Relaxed structures: P-3m1 SnSe2(0001) on P63/mmc MoSe2(0001)

3 cells of SnSe2(0001) on 4 of MoSe2(0001), with [01-10] along [11-20]; the film is strained by −0.3% and −0.3% in the plane and +0.9% along its normal. The learned potential PET-MAD placed the film on the substrate, for up to three pairs of terminations. DFT then relaxed up to 6 Å on each side of the interface, with the rest of the substrate held and the rest of the film rigid, and the same atoms of each slab alone.

The interface (16 Mo, 56 Se and 12 Sn atoms), relaxed in r2SCAN+rVV10:
84
Lattice="6.6199 0 0 -3.31 5.733 0 0 0 61.44" pbc="T T F"
Se 1.66 0.955 6.6
Se 4.97 0.955 6.6
Se 0.005 3.822 6.6
Se 3.315 3.822 6.6
Mo 0.003 1.91 8.254
Mo 3.313 1.91 8.254
Mo -1.652 4.777 8.254
Mo 1.658 4.777 8.254
Se 1.657 0.954 9.903
Se 4.967 0.954 9.903
Se 0.002 3.821 9.903
Se 3.312 3.821 9.903
Se 0 1.911 13.188
Se 3.31 1.911 13.188
Se -1.655 4.777 13.188
Se 1.655 4.777 13.188
Mo 1.655 0.956 14.847
Mo 4.965 0.956 14.847
Mo 0 3.822 14.847
Mo 3.31 3.822 14.847
Se 0 1.911 16.507
Se 3.31 1.911 16.507
Se -1.655 4.777 16.507
Se 1.655 4.777 16.507
Se 1.655 0.956 19.751
Se 4.965 0.956 19.751
Se 0 3.822 19.751
Se 3.31 3.822 19.751
Mo 0 1.911 21.41
Mo 3.31 1.911 21.41
Mo -1.655 4.777 21.41
Mo 1.655 4.777 21.41
Se 1.655 0.956 23.07
Se 4.965 0.956 23.07
Se 0 3.822 23.07
Se 3.31 3.822 23.07
Se -0.004 1.908 26.313
Se 3.3 1.907 26.31
Se -1.657 4.77 26.31
Se 1.652 4.779 26.31
Mo 1.647 0.947 27.968
Mo 4.957 0.959 27.968
Mo 0.002 3.818 27.968
Mo 3.305 3.819 27.965
Se -0.004 1.908 29.63
Se 3.294 1.908 29.621
Se -1.653 4.764 29.62
Se 1.656 4.785 29.62
Se 4.466 1.901 33.048
Se 1.144 3.806 33.049
Se -2.164 5.732 33.05
Sn 2.248 1.902 34.628
Sn -1.056 3.809 34.627
Sn 2.253 5.727 34.627
Se 0.044 1.902 36.212
Se 3.355 3.812 36.199
Se 0.045 5.723 36.2
Se 4.455 1.903 39.257
Se 1.145 3.814 39.257
Se -2.165 5.725 39.257
Sn 2.247 1.905 40.839
Sn -1.063 3.816 40.839
Sn 2.247 5.727 40.839
Se 0.039 1.902 42.419
Se 3.349 3.813 42.419
Se 0.039 5.724 42.419
Se 4.455 1.903 45.531
Se 1.145 3.814 45.531
Se -2.165 5.725 45.531
Sn 2.247 1.905 47.113
Sn -1.063 3.816 47.113
Sn 2.247 5.727 47.113
Se 0.039 1.902 48.694
Se 3.349 3.813 48.694
Se 0.039 5.724 48.694
Se 1.156 0.008 51.739
Se 4.466 1.919 51.739
Se 1.156 3.83 51.739
Sn 5.567 0.007 53.315
Sn 2.257 1.919 53.315
Sn -1.053 3.83 53.315
Se 3.358 0.007 54.885
Se 0.048 1.918 54.885
Se 3.358 3.829 54.885

The strained slab of P-3m1 SnSe2(0001) alone (24 Se and 12 Sn atoms), relaxed in r2SCAN+rVV10:
36
Lattice="6.6199 0 0 -3.31 5.733 0 0 0 35.84" pbc="T T F"
Se 4.457 1.902 7.013
Se 1.145 3.814 7.012
Se -2.164 5.725 7.012
Sn 2.25 1.901 8.583
Sn -1.06 3.812 8.584
Sn 2.252 5.723 8.583
Se 0.043 1.902 10.162
Se 3.352 3.813 10.16
Se 0.043 5.724 10.161
Se 4.452 1.901 13.2
Se 1.142 3.812 13.2
Se -2.168 5.723 13.2
Sn 2.243 1.903 14.781
Sn -1.066 3.814 14.781
Sn 2.243 5.725 14.781
Se 0.035 1.9 16.362
Se 3.345 3.811 16.362
Se 0.035 5.722 16.362
Se 4.452 1.901 19.474
Se 1.142 3.812 19.474
Se -2.168 5.723 19.474
Sn 2.243 1.903 21.056
Sn -1.066 3.814 21.056
Sn 2.243 5.725 21.056
Se 0.035 1.9 22.637
Se 3.345 3.811 22.637
Se 0.035 5.722 22.637
Se 1.152 0.006 25.682
Se 4.462 1.917 25.682
Se 1.152 3.828 25.682
Sn 5.564 0.005 27.258
Sn 2.254 1.917 27.258
Sn -1.056 3.828 27.258
Se 3.354 0.005 28.828
Se 0.045 1.916 28.828
Se 3.354 3.827 28.828
